Relaxed structures from a DFT study of O on C's site at the Si core of the basal 30° Shockley partial in SiC (P63mc)

They can include metastable forms and reference structures, such as a clean host or a free molecule. Learned potentials proposed many of the starting structures, and made any amorphous part.

The defect in the dipole's cell (C447OSi448), relaxed in r2SCAN:
896
Lattice="19.1785 -20.1684 -0.681 18.2296 20.1684 0.7312 0 0 12.3107" pbc="T T T"
Si 11.867 0.265 0.042
C 19.032 -2.833 0.142
C 24.293 -2.792 0.098
Si 20.79 -2.196 0.105
C 15.39 -0.33 0.079
C 17.269 -17.958 0.197
Si 20.834 -17.331 0.2
C 20.891 -5.351 0.23
Si 19.099 -4.727 0.218
Si 15.486 -2.219 0.185
Si 26 -2.016 0.231
C 15.55 -15.437 0.287
C 20.887 -15.44 0.252
Si 19.112 -14.808 0.262
C 19.141 -12.913 0.291
C 24.502 -12.923 0.317
Si 15.583 -12.29 0.324
Si 20.925 -12.288 0.292
C 15.592 -10.405 0.322
C 20.932 -10.396 0.302
Si 17.368 -9.772 0.3
Si 22.713 -9.759 0.324
C 17.361 -7.879 0.279
C 22.704 -7.859 0.316
Si 15.581 -7.261 0.294
Si 20.916 -7.242 0.278
C 15.56 -5.376 0.265
Si 13.78 -4.756 0.306
Si 24.454 -4.666 0.273
C 13.738 -2.863 0.27
Si 10.248 -2.318 0.334
C 13.804 -12.907 0.362
C 10.257 -10.391 0.423
C 26.289 -10.4 0.393
Si 12.037 -9.775 0.372
C 12.033 -7.893 0.352
Si 10.253 -7.286 0.414
Si 26.292 -7.193 0.422
C 10.249 -5.414 0.418
C 26.303 -5.233 0.426
Si 28.072 -9.769 0.46
C 28.071 -7.853 0.495
Si 8.479 -4.784 0.494
C 8.486 -2.906 0.535
C 31.687 -5.357 0.616
Si 29.911 -4.72 0.563
Si 8.666 0.248 0.591
C 3.222 -2.844 0.67
C 29.929 -2.818 0.659
Si 4.999 -2.22 0.652
Si 31.765 -2.196 0.718
C 5.073 -0.326 0.75
Si 3.325 0.314 0.781
Si 35.422 0.321 0.847
C 31.875 -0.304 0.852
Si 30.129 0.323 0.917
C 3.425 2.204 0.877
Si 7.049 2.789 0.94
C 8.846 2.116 0.989
C 30.193 2.225 1.033
Si 33.737 2.843 0.966
C 7.089 4.687 0.999
Si 5.302 5.341 0.967
Si 7.112 7.863 1.045
Si 28.474 2.968 1.133
Si 10.697 5.296 1.124
Si 32.014 5.37 1.069
C 10.69 7.211 1.128
C 28.488 4.824 1.156
Si 26.708 5.422 1.23
C 26.708 7.299 1.225
Si 12.474 7.849 1.208
Si 28.487 7.904 1.167
C 12.469 9.748 1.221
Si 24.927 10.4 1.224
C 24.93 12.281 1.221
C 24.981 2.289 1.298
C 12.496 4.683 1.258
C 23.175 4.765 1.31
Si 16.075 5.349 1.324
Si 21.399 5.379 1.333
C 16.052 7.245 1.283
C 21.381 7.269 1.304
Si 17.828 7.876 1.303
Si 23.153 7.899 1.278
C 17.82 9.765 1.293
C 23.15 9.778 1.263
Si 14.253 10.386 1.266
Si 19.599 10.4 1.292
C 14.262 12.287 1.29
C 19.607 12.293 1.301
Si 12.483 12.914 1.261
Si 17.832 12.914 1.312
Si 23.16 12.909 1.269
C 17.858 14.804 1.346
C 23.176 14.792 1.301
Si 16.089 15.436 1.35
Si 21.413 15.432 1.34
Si 25.043 0.405 1.391
C 14.338 2.189 1.416
C 19.701 2.219 1.414
Si 12.522 2.785 1.351
Si 17.914 2.838 1.417
Si 23.21 2.881 1.355
C 17.862 4.727 1.352
C 16.138 17.332 1.413
Si 17.927 17.964 1.426
C 23.324 -0.286 1.494
Si 19.799 0.323 1.518
C 18.004 19.859 1.502
Si 23.44 -2.179 1.631
C 18.052 -0.32 1.563
Si 14.449 0.298 1.593
C 19.931 -17.958 1.725
Si 18.166 -17.329 1.744
C 16.387 -2.846 1.724
C 21.686 -2.82 1.672
Si 18.141 -2.209 1.674
C 12.66 -0.352 1.689
C 18.214 -15.44 1.796
Si 16.445 -14.807 1.825
Si 21.792 -14.813 1.8
C 21.819 -12.914 1.83
Si 18.251 -12.29 1.834
C 18.259 -10.402 1.838
Si 20.038 -9.766 1.837
C 14.694 -7.882 1.842
C 20.03 -7.87 1.82
Si 18.246 -7.252 1.811
C 18.223 -5.364 1.772
C 23.575 -5.335 1.808
Si 16.438 -4.739 1.786
Si 21.771 -4.714 1.764
Si 12.825 -2.234 1.802
C 16.47 -12.914 1.854
Si 12.923 -12.278 1.911
Si 23.606 -12.291 1.853
C 12.927 -10.4 1.903
C 23.61 -10.393 1.871
Si 14.702 -9.773 1.864
Si 25.394 -9.758 1.921
C 25.389 -7.843 1.935
Si 12.913 -7.267 1.879
Si 23.594 -7.228 1.858
C 12.893 -5.38 1.862
Si 11.113 -4.758 1.94
C 11.065 -2.832 1.948
Si 9.365 -9.775 1.971
C 9.363 -7.899 1.958
Si 7.59 -7.276 2.019
C 7.598 -5.4 2.043
Si 27.283 -4.774 2.003
Si 28.995 -7.264 2.054
C 29.037 -5.372 2.084
Si 5.84 -4.749 2.106
Si 7.665 -2.258 2.116
Si 32.598 -4.73 2.18
C 5.876 -2.855 2.165
Si 2.35 -2.208 2.221
C 7.825 -0.366 2.195
O 27.657 -3.061 2.303
C 32.649 -2.831 2.253
Si 29.222 -2.224 2.276
Si 34.445 -2.203 2.281
C 2.42 -0.312 2.298
Si 0.668 0.32 2.322
Si 6.025 0.289 2.279
Si 27.63 0.538 2.314
C 34.523 -0.308 2.376
Si 32.764 0.326 2.415
C 6.124 2.176 2.447
Si 4.343 2.822 2.433
C 29.254 -0.347 2.475
C 32.843 2.215 2.501
C 4.394 4.715 2.49
Si 9.779 2.728 2.619
Si 31.088 2.852 2.569
C 9.79 4.646 2.627
C 31.122 4.743 2.613
Si 8 5.31 2.562
C 8.008 7.223 2.589
C 27.619 2.357 2.692
Si 29.368 5.415 2.688
C 29.376 7.293 2.698
Si 9.793 7.848 2.658
C 9.791 9.754 2.688
Si 25.848 2.92 2.811
C 25.828 4.793 2.788
Si 13.394 5.327 2.799
Si 24.053 5.399 2.834
C 13.376 7.229 2.763
C 18.72 7.256 2.847
C 24.043 7.284 2.814
Si 15.155 7.863 2.812
Si 20.493 7.886 2.842
Si 25.818 7.904 2.771
C 15.148 9.755 2.81
C 20.487 9.772 2.828
C 25.816 9.778 2.754
Si 11.58 10.378 2.754
Si 16.929 10.392 2.831
Si 22.263 10.404 2.807
C 11.592 12.28 2.787
C 16.939 12.289 2.847
C 22.27 12.292 2.81
Si 15.162 12.91 2.839
Si 20.499 12.915 2.841
Si 26.181 -2.086 2.854
C 26.046 -0.217 2.931
C 11.605 2.136 2.893
C 22.351 2.235 2.913
Si 15.236 2.824 2.944
Si 20.572 2.85 2.939
C 15.189 4.713 2.864
C 20.524 4.739 2.884
Si 18.743 5.362 2.884
C 15.191 14.803 2.875
C 20.52 14.802 2.874
Si 18.754 15.435 2.895
Si 22.441 0.339 3.022
C 17.034 2.207 2.966
C 18.799 17.33 2.954
C 15.399 -0.334 3.123
C 20.693 -0.307 3.075
Si 17.145 0.311 3.077
C 19.04 -2.832 3.229
C 24.443 -2.799 3.169
Si 20.802 -2.195 3.198
C 17.269 -17.958 3.274
Si 20.836 -17.332 3.275
C 20.887 -15.441 3.329
Si 19.112 -14.809 3.339
C 15.561 -5.376 3.34
C 20.893 -5.352 3.312
Si 19.101 -4.727 3.3
Si 24.485 -4.693 3.332
C 13.739 -2.867 3.327
Si 15.487 -2.222 3.251
Si 11.788 0.255 3.29
C 15.551 -15.437 3.364
C 13.805 -12.907 3.439
C 19.14 -12.913 3.369
C 24.499 -12.922 3.394
Si 15.584 -12.29 3.399
Si 20.925 -12.288 3.37
C 15.592 -10.405 3.397
C 20.932 -10.397 3.379
Si 12.037 -9.776 3.448
Si 17.368 -9.772 3.376
Si 22.714 -9.761 3.403
C 12.033 -7.894 3.429
C 17.361 -7.88 3.356
C 22.706 -7.86 3.395
Si 15.582 -7.262 3.371
Si 20.917 -7.242 3.358
Si 13.781 -4.758 3.379
C 10.257 -10.39 3.501
C 26.289 -10.403 3.47
Si 28.074 -9.776 3.54
Si 10.253 -7.287 3.482
Si 26.289 -7.226 3.492
C 10.247 -5.416 3.488
C 26.295 -5.312 3.468
C 28.075 -7.866 3.571
Si 8.476 -4.79 3.583
C 8.473 -2.917 3.645
Si 10.227 -2.316 3.595
C 31.706 -5.37 3.7
Si 29.942 -4.73 3.676
C 3.222 -2.843 3.742
Si 5 -2.22 3.722
C 30.039 -2.836 3.787
Si 31.807 -2.195 3.826
C 5.082 -0.325 3.794
Si 3.329 0.313 3.838
Si 8.592 0.263 3.841
C 31.867 -0.299 3.949
Si 35.425 0.321 3.925
Si 30.1 0.335 4.026
C 3.427 2.203 3.952
Si 7.035 2.804 4.025
Si 33.738 2.844 4.043
Si 5.299 5.345 4.046
C 8.811 2.139 4.086
C 30.201 2.227 4.109
C 7.081 4.697 4.078
Si 32.016 5.37 4.145
Si 7.111 7.861 4.123
C 10.215 -0.507 4.157
Si 28.471 2.919 4.22
C 28.484 4.797 4.237
Si 10.699 5.296 4.198
C 10.691 7.211 4.205
Si 28.487 7.905 4.245
C 12.501 4.688 4.329
Si 26.711 5.415 4.309
C 26.709 7.295 4.303
Si 12.475 7.847 4.288
C 12.471 9.746 4.303
C 23.15 9.778 4.34
Si 14.256 10.382 4.346
Si 24.927 10.401 4.301
C 24.93 12.283 4.297
Si 12.491 12.907 4.343
Si 23.161 12.91 4.344
C 24.999 2.255 4.37
Si 12.535 2.795 4.422
Si 23.225 2.864 4.429
C 17.862 4.725 4.43
C 23.182 4.754 4.387
Si 16.074 5.347 4.403
Si 21.404 5.374 4.41
C 16.052 7.244 4.362
C 21.384 7.266 4.381
Si 17.828 7.875 4.381
Si 23.154 7.898 4.355
C 17.82 9.764 4.371
Si 19.599 10.399 4.37
C 14.267 12.281 4.37
C 19.608 12.292 4.379
Si 17.833 12.913 4.391
C 17.86 14.803 4.425
C 23.176 14.793 4.374
Si 16.091 15.435 4.43
Si 21.413 15.432 4.416
Si 25.127 0.354 4.471
C 14.354 2.191 4.488
C 19.699 2.217 4.493
Si 17.911 2.836 4.495
C 16.142 17.331 4.494
Si 17.929 17.963 4.505
C 18.036 -0.318 4.642
C 23.371 -0.292 4.553
Si 19.792 0.322 4.597
C 18.005 19.859 4.582
C 21.748 -2.816 4.741
Si 23.535 -2.175 4.716
C 12.843 -0.367 4.745
Si 14.532 0.297 4.654
C 19.933 -17.959 4.803
Si 18.167 -17.33 4.822
C 18.22 -5.364 4.85
Si 21.789 -4.712 4.837
C 16.377 -2.842 4.803
Si 18.137 -2.208 4.753
C 18.215 -15.44 4.874
Si 16.444 -14.807 4.903
Si 21.788 -14.81 4.878
C 16.47 -12.913 4.932
C 21.817 -12.912 4.908
Si 18.251 -12.29 4.912
Si 23.605 -12.292 4.932
C 18.259 -10.402 4.915
C 23.61 -10.394 4.95
Si 14.707 -9.779 4.941
Si 20.038 -9.767 4.915
C 14.705 -7.895 4.92
C 20.029 -7.871 4.898
Si 18.245 -7.252 4.889
Si 23.601 -7.226 4.936
C 12.926 -5.42 4.939
C 23.592 -5.329 4.88
Si 16.434 -4.737 4.864
C 27.238 -2.738 4.912
Si 12.87 -2.261 4.876
Si 12.923 -12.277 4.987
C 12.928 -10.399 4.981
Si 9.366 -9.771 5.049
Si 25.395 -9.76 5.001
C 9.365 -7.891 5.037
C 25.39 -7.849 5.014
Si 12.93 -7.287 4.956
Si 11.153 -4.838 5.014
Si 27.209 -4.63 5.013
C 11.164 -3.009 5.017
Si 7.589 -7.277 5.098
Si 28.974 -7.232 5.131
C 7.59 -5.405 5.124
C 28.989 -5.334 5.156
Si 5.83 -4.755 5.184
C 5.843 -2.869 5.245
Si 7.601 -2.25 5.198
Si 32.604 -4.731 5.264
C 32.673 -2.835 5.347
Si 2.357 -2.208 5.299
Si 29.023 -2.166 5.266
C 7.613 -0.357 5.295
Si 34.454 -2.203 5.368
C 2.439 -0.312 5.375
Si 0.676 0.318 5.4
Si 5.928 0.305 5.37
C 29.171 -0.272 5.535
C 34.532 -0.307 5.453
Si 32.778 0.33 5.487
C 6.1 2.19 5.527
Si 4.333 2.833 5.513
C 32.848 2.219 5.579
Si 31.093 2.857 5.643
C 4.387 4.723 5.569
Si 8.002 5.311 5.639
Si 9.798 2.741 5.687
C 9.795 4.653 5.704
C 31.124 4.746 5.689
C 8.008 7.223 5.668
Si 9.794 7.847 5.737
C 27.592 2.369 5.77
Si 29.369 5.417 5.757
C 13.374 7.226 5.843
C 29.377 7.294 5.772
Si 25.818 7.905 5.847
C 9.79 9.751 5.768
C 25.816 9.78 5.831
Si 11.574 10.386 5.832
C 10.242 -0.515 5.896
Si 25.836 2.925 5.883
C 15.187 4.712 5.945
C 25.821 4.797 5.865
Si 13.392 5.324 5.88
Si 24.05 5.401 5.911
C 18.721 7.255 5.925
C 24.042 7.285 5.891
Si 15.155 7.862 5.891
Si 20.494 7.885 5.919
C 15.147 9.755 5.89
C 20.487 9.771 5.906
Si 16.929 10.391 5.909
Si 22.264 10.404 5.884
C 11.578 12.292 5.863
C 16.939 12.288 5.926
C 22.271 12.293 5.888
Si 15.163 12.91 5.919
Si 20.499 12.916 5.918
C 25.952 -0.282 6.025
C 11.636 2.154 5.953
C 17.03 2.207 6.047
C 22.358 2.229 5.986
Si 15.232 2.823 6.024
Si 20.576 2.847 6.014
C 20.527 4.737 5.96
Si 18.745 5.361 5.96
C 15.195 14.801 5.956
C 20.522 14.803 5.952
Si 18.756 15.436 5.974
C 18.802 17.331 6.034
C 20.705 -0.31 6.142
Si 22.459 0.333 6.084
Si 27.592 0.549 6.137
C 15.389 -0.33 6.233
Si 11.866 0.265 6.197
Si 17.139 0.312 6.173
C 19.053 -2.832 6.297
C 24.442 -2.796 6.307
Si 15.485 -2.219 6.339
Si 20.822 -2.198 6.263
Si 26.227 -2.136 6.316
C 17.269 -17.957 6.354
Si 20.834 -17.331 6.355
C 15.551 -15.436 6.443
C 20.886 -15.441 6.408
Si 19.112 -14.808 6.418
C 19.14 -12.913 6.446
Si 20.925 -12.288 6.448
C 17.361 -7.88 6.434
Si 15.581 -7.262 6.449
Si 20.919 -7.241 6.434
C 15.56 -5.377 6.42
C 20.899 -5.35 6.385
Si 19.106 -4.727 6.373
Si 24.483 -4.689 6.425
C 13.737 -2.863 6.425
C 13.804 -12.906 6.517
C 24.501 -12.924 6.472
Si 15.583 -12.29 6.479
C 15.592 -10.405 6.478
C 20.933 -10.396 6.457
C 26.289 -10.401 6.549
Si 12.037 -9.776 6.527
Si 17.368 -9.773 6.455
Si 22.715 -9.758 6.48
C 12.033 -7.893 6.508
C 22.708 -7.856 6.472
C 26.289 -5.296 6.534
Si 13.78 -4.756 6.461
Si 10.248 -2.318 6.489
C 10.257 -10.391 6.578
Si 28.073 -9.768 6.617
C 28.071 -7.857 6.648
Si 10.253 -7.286 6.569
Si 26.29 -7.204 6.563
C 10.249 -5.414 6.573
Si 8.479 -4.784 6.649
Si 29.904 -4.699 6.727
C 8.485 -2.906 6.69
Si 8.666 0.249 6.746
C 31.682 -5.354 6.772
C 3.222 -2.844 6.827
C 29.955 -2.805 6.803
Si 4.999 -2.22 6.808
Si 31.762 -2.195 6.876
C 5.073 -0.326 6.906
Si 3.325 0.314 6.937
C 31.884 -0.299 7.008
Si 35.423 0.321 7.004
C 3.425 2.204 7.033
Si 30.142 0.339 7.079
C 8.846 2.116 7.145
Si 7.049 2.789 7.096
Si 33.738 2.844 7.123
Si 5.302 5.34 7.123
C 30.2 2.239 7.184
C 7.089 4.687 7.154
Si 32.015 5.371 7.224
Si 7.112 7.863 7.202
Si 28.477 2.97 7.291
C 28.489 4.827 7.311
Si 10.697 5.297 7.28
C 10.69 7.211 7.285
Si 28.487 7.904 7.322
C 12.495 4.683 7.414
Si 26.709 5.423 7.384
C 16.052 7.245 7.44
C 26.708 7.3 7.379
Si 12.473 7.851 7.366
Si 23.153 7.898 7.433
C 12.467 9.751 7.38
C 17.82 9.765 7.449
C 23.15 9.778 7.417
Si 14.252 10.387 7.423
Si 19.599 10.399 7.447
Si 24.927 10.4 7.379
C 14.259 12.288 7.446
C 24.93 12.281 7.376
Si 12.479 12.92 7.417
Si 23.161 12.909 7.424
C 24.994 2.256 7.452
Si 12.522 2.785 7.506
Si 23.219 2.867 7.508
C 17.863 4.727 7.507
C 23.179 4.755 7.465
Si 16.075 5.349 7.48
Si 21.402 5.374 7.488
C 21.383 7.266 7.46
Si 17.828 7.876 7.458
C 19.607 12.293 7.457
Si 17.833 12.914 7.469
C 17.86 14.804 7.504
C 23.176 14.793 7.457
Si 16.091 15.437 7.51
Si 21.413 15.432 7.496
Si 25.069 0.354 7.565
C 14.337 2.189 7.571
C 19.7 2.218 7.566
Si 17.913 2.838 7.57
C 16.144 17.332 7.578
Si 17.93 17.964 7.586
C 18.051 -0.321 7.712
C 23.336 -0.293 7.653
Si 14.448 0.298 7.747
Si 19.798 0.322 7.666
C 18.005 19.86 7.659
C 21.727 -2.819 7.827
Si 18.141 -2.209 7.822
Si 23.502 -2.177 7.81
C 12.659 -0.352 7.844
C 19.931 -17.958 7.881
Si 18.166 -17.329 7.9
C 18.224 -5.365 7.924
Si 16.439 -4.739 7.939
Si 21.783 -4.713 7.918
C 16.386 -2.846 7.875
C 18.214 -15.439 7.952
Si 16.444 -14.807 7.981
Si 21.792 -14.813 7.955
C 16.47 -12.914 8.009
C 21.819 -12.913 7.985
Si 18.251 -12.29 7.99
Si 23.607 -12.29 8.008
C 18.26 -10.402 7.993
C 23.611 -10.391 8.027
Si 14.702 -9.773 8.019
Si 20.039 -9.766 7.992
C 14.694 -7.882 7.997
C 20.031 -7.871 7.974
Si 12.913 -7.267 8.034
Si 18.247 -7.253 7.965
Si 23.6 -7.223 8.017
C 12.893 -5.38 8.017
C 23.584 -5.328 7.967
C 27.205 -2.712 8.005
Si 12.824 -2.234 7.957
Si 12.923 -12.277 8.066
C 12.928 -10.399 8.058
Si 9.365 -9.774 8.126
Si 25.395 -9.752 8.078
C 9.363 -7.899 8.114
C 25.391 -7.839 8.091
Si 11.113 -4.758 8.095
Si 27.192 -4.64 8.084
C 11.064 -2.832 8.103
Si 7.59 -7.276 8.175
Si 28.968 -7.221 8.205
C 7.599 -5.4 8.199
C 28.978 -5.317 8.23
Si 5.84 -4.749 8.261
Si 32.586 -4.723 8.336
C 5.876 -2.855 8.32
Si 7.665 -2.258 8.272
Si 29.045 -2.16 8.332
C 32.634 -2.827 8.415
Si 2.351 -2.207 8.378
Si 34.434 -2.202 8.442
C 7.825 -0.366 8.35
Si 6.025 0.289 8.434
C 2.421 -0.312 8.454
C 34.522 -0.307 8.533
Si 0.668 0.32 8.479
Si 27.627 0.553 8.499
C 29.268 -0.292 8.623
Si 32.763 0.327 8.571
C 6.125 2.176 8.602
Si 4.343 2.822 8.588
C 4.394 4.715 8.646
C 32.843 2.217 8.658
Si 31.089 2.858 8.725
Si 8 5.312 8.718
C 8.008 7.225 8.746
Si 9.779 2.728 8.775
C 9.79 4.647 8.783
C 31.123 4.747 8.769
Si 29.367 5.418 8.844
Si 9.793 7.851 8.814
C 9.788 9.756 8.845
C 27.613 2.373 8.853
C 25.825 4.801 8.939
C 13.375 7.23 8.919
C 29.376 7.295 8.853
Si 25.817 7.905 8.925
C 25.816 9.779 8.909
Si 11.571 10.392 8.909
C 11.572 12.3 8.94
C 11.604 2.136 9.049
Si 25.844 2.931 8.959
C 15.189 4.713 9.019
C 20.522 4.74 9.038
Si 13.394 5.328 8.954
Si 18.742 5.362 9.038
Si 24.051 5.402 8.988
C 18.72 7.256 9.003
C 24.042 7.286 8.969
Si 15.155 7.865 8.967
Si 20.492 7.887 8.997
C 15.146 9.758 8.967
C 20.487 9.772 8.983
Si 16.928 10.394 8.987
Si 22.263 10.404 8.962
C 16.935 12.291 9.003
C 22.27 12.292 8.965
Si 15.157 12.914 8.995
Si 20.499 12.915 8.996
C 15.183 14.807 9.031
C 20.521 14.802 9.03
C 26.035 -0.233 9.126
C 17.033 2.207 9.12
C 22.345 2.237 9.063
Si 15.236 2.824 9.098
Si 20.568 2.851 9.091
Si 18.755 15.436 9.051
C 18.8 17.33 9.113
C 20.681 -0.308 9.221
Si 17.144 0.311 9.229
Si 22.426 0.341 9.168
Si 20.79 -2.197 9.336
C 15.398 -0.334 9.277
C 17.268 -17.957 9.431
Si 20.836 -17.331 9.431
C 19.031 -2.834 9.373
C 24.432 -2.778 9.392
Si 15.486 -2.223 9.403
Si 11.789 0.255 9.446
C 15.551 -15.437 9.52
C 20.887 -15.44 9.485
Si 19.113 -14.808 9.495
C 19.141 -12.913 9.524
C 24.5 -12.919 9.55
Si 20.925 -12.287 9.525
C 20.933 -10.396 9.535
Si 17.368 -9.772 9.532
C 17.361 -7.88 9.51
Si 15.582 -7.262 9.526
Si 20.918 -7.242 9.512
C 15.561 -5.377 9.493
C 20.893 -5.353 9.463
Si 13.781 -4.758 9.533
Si 19.1 -4.728 9.451
Si 24.477 -4.678 9.507
C 13.738 -2.867 9.481
Si 26.219 -2.099 9.459
C 13.805 -12.907 9.595
Si 15.584 -12.29 9.555
C 15.592 -10.405 9.552
C 26.288 -10.395 9.627
Si 12.037 -9.775 9.604
Si 22.715 -9.759 9.558
C 12.033 -7.893 9.585
C 22.707 -7.858 9.55
Si 10.253 -7.287 9.637
Si 26.289 -7.194 9.642
C 10.248 -5.416 9.644
C 26.285 -5.28 9.623
C 10.257 -10.389 9.657
Si 28.072 -9.763 9.693
C 28.069 -7.85 9.725
Si 8.477 -4.79 9.738
C 31.672 -5.35 9.85
Si 29.891 -4.696 9.806
C 8.473 -2.917 9.801
Si 10.227 -2.316 9.75
C 3.223 -2.843 9.898
C 29.917 -2.801 9.898
Si 5.001 -2.22 9.877
C 5.083 -0.325 9.95
Si 31.738 -2.188 9.958
Si 3.329 0.314 9.994
Si 8.592 0.264 9.996
C 31.857 -0.295 10.102
Si 35.423 0.321 10.081
C 3.427 2.204 10.107
Si 30.096 0.348 10.17
C 8.811 2.14 10.241
Si 7.035 2.805 10.18
Si 33.737 2.844 10.2
C 7.081 4.698 10.234
Si 5.299 5.346 10.201
C 10.216 -0.506 10.312
C 30.198 2.237 10.268
Si 32.015 5.37 10.303
Si 7.111 7.866 10.279
Si 28.467 2.929 10.378
C 28.483 4.804 10.393
Si 10.699 5.298 10.354
C 10.691 7.213 10.36
Si 12.474 7.852 10.442
Si 28.487 7.907 10.4
C 24.978 2.297 10.513
C 12.501 4.688 10.484
C 23.173 4.767 10.541
Si 26.71 5.42 10.463
C 16.051 7.245 10.517
C 21.381 7.27 10.537
C 26.709 7.299 10.457
Si 17.827 7.876 10.536
Si 23.152 7.9 10.51
C 12.466 9.753 10.456
C 17.819 9.765 10.526
C 23.15 9.779 10.495
Si 14.251 10.389 10.5
Si 19.598 10.4 10.524
Si 24.927 10.401 10.456
C 14.256 12.291 10.524
C 19.606 12.293 10.534
C 24.931 12.283 10.452
Si 12.474 12.923 10.494
Si 17.832 12.915 10.546
Si 23.161 12.91 10.5
C 23.177 14.793 10.53
Si 25.068 0.417 10.6
C 14.354 2.191 10.643
C 19.697 2.219 10.646
Si 12.535 2.796 10.577
Si 17.91 2.836 10.65
Si 23.209 2.883 10.579
C 17.86 4.726 10.585
Si 16.073 5.348 10.557
Si 21.398 5.38 10.565
C 17.857 14.805 10.581
Si 16.087 15.437 10.584
Si 21.414 15.432 10.571
C 23.329 -0.276 10.702
Si 19.785 0.323 10.748
C 16.136 17.332 10.65
Si 17.926 17.964 10.661
C 18.004 19.859 10.738
C 18.031 -0.319 10.795
Si 14.534 0.297 10.81
C 21.685 -2.816 10.886
Si 18.131 -2.208 10.902
Si 23.443 -2.166 10.859
C 12.844 -0.367 10.9
C 19.933 -17.959 10.958
Si 18.167 -17.33 10.977
C 18.215 -15.44 11.029
Si 21.789 -14.808 11.034
Si 18.244 -7.252 11.043
C 18.219 -5.364 11.003
C 23.582 -5.332 11.043
Si 16.433 -4.737 11.018
Si 21.775 -4.71 10.993
C 16.373 -2.843 10.955
Si 12.871 -2.261 11.031
Si 16.444 -14.807 11.059
C 16.47 -12.913 11.087
C 21.818 -12.91 11.063
Si 12.923 -12.276 11.144
Si 18.251 -12.29 11.067
Si 23.607 -12.288 11.087
C 12.928 -10.398 11.136
C 18.259 -10.401 11.071
C 23.613 -10.389 11.105
Si 14.707 -9.778 11.097
Si 20.038 -9.766 11.07
C 14.705 -7.894 11.075
C 20.028 -7.871 11.052
Si 12.93 -7.287 11.112
Si 23.596 -7.222 11.094
C 12.927 -5.419 11.095
C 27.15 -2.694 11.148
Si 9.366 -9.771 11.204
Si 25.397 -9.748 11.158
C 9.366 -7.891 11.192
C 25.395 -7.825 11.175
Si 11.153 -4.838 11.169
Si 27.183 -4.616 11.181
C 11.165 -3.008 11.172
Si 7.589 -7.277 11.254
Si 28.965 -7.221 11.282
C 7.591 -5.405 11.279
C 28.97 -5.314 11.311
Si 5.83 -4.755 11.339
Si 32.589 -4.728 11.408
C 5.844 -2.869 11.4
Si 7.602 -2.25 11.354
Si 28.985 -2.143 11.43
C 32.634 -2.832 11.483
Si 2.357 -2.208 11.454
Si 34.436 -2.202 11.515
C 7.614 -0.356 11.451
C 2.439 -0.312 11.53
Si 5.928 0.305 11.526
C 34.526 -0.308 11.607
Si 0.676 0.318 11.555
Si 32.771 0.327 11.638
C 29.155 -0.265 11.682
C 6.1 2.19 11.682
C 32.845 2.216 11.735
Si 4.333 2.834 11.668
C 4.388 4.723 11.724
Si 9.798 2.741 11.842
Si 31.09 2.854 11.8
C 31.122 4.744 11.848
Si 8.002 5.312 11.794
C 8.008 7.225 11.823
C 27.582 2.375 11.925
C 9.795 4.654 11.859
Si 29.368 5.419 11.913
C 29.376 7.295 11.928
Si 9.793 7.85 11.891
C 9.788 9.757 11.921
Si 25.826 2.939 12.033
C 25.818 4.807 12.019
Si 13.392 5.324 12.035
C 13.374 7.227 11.996
C 24.04 7.29 12.047
Si 15.154 7.864 12.045
Si 25.817 7.906 12.003
C 15.146 9.757 12.043
C 25.817 9.781 11.987
Si 11.571 10.392 11.987
Si 22.264 10.404 12.04
C 11.571 12.301 12.019
C 22.271 12.293 12.043
C 10.243 -0.515 12.052
C 25.877 -0.187 12.132
C 11.636 2.154 12.108
C 22.351 2.241 12.143
C 15.187 4.712 12.1
C 20.523 4.741 12.116
Si 18.742 5.363 12.116
Si 24.046 5.407 12.066
C 18.72 7.257 12.08
Si 20.492 7.888 12.075
C 20.487 9.773 12.061
Si 16.928 10.393 12.064
C 16.936 12.29 12.08
Si 15.158 12.913 12.071
Si 20.499 12.916 12.073
C 15.185 14.805 12.107
C 20.522 14.803 12.106
Si 18.755 15.437 12.128
Si 22.438 0.345 12.238
C 17.031 2.207 12.203
Si 15.232 2.822 12.18
Si 20.571 2.852 12.17
C 18.802 17.331 12.187
C 20.691 -0.307 12.299
Si 17.14 0.312 12.33
Si 27.563 0.549 12.275
